Relaxed surfaces of ScTaGe (P4/nmm)

Miller indices refer to the conventional cell with roughly a = 3.9 Å, c = 7.4 Å. A slab's termination, or an adsorbate's site, needn't be the most stable one. Unless it was free, the lattice is the bulk crystal's, which may come from another functional.

A (001) slab (4 Ge, 4 Sc and 4 Ta atoms, net moment 1.3 μB), relaxed in r2SCAN:
12
Lattice="3.9131 0 0 0 3.9131 0 0 0 27.5393" pbc="T T F"
Sc 0.978 0.978 7.605
Ge 2.935 2.935 8.064
Ta 2.935 0.978 10.046
Ta 0.978 2.935 10.046
Ge 0.978 0.978 12.002
Sc 2.935 2.935 12.696
Sc 0.978 0.978 14.843
Ge 2.935 2.935 15.537
Ta 2.935 0.978 17.494
Ta 0.978 2.935 17.494
Ge 0.978 0.978 19.475
Sc 2.935 2.935 19.934
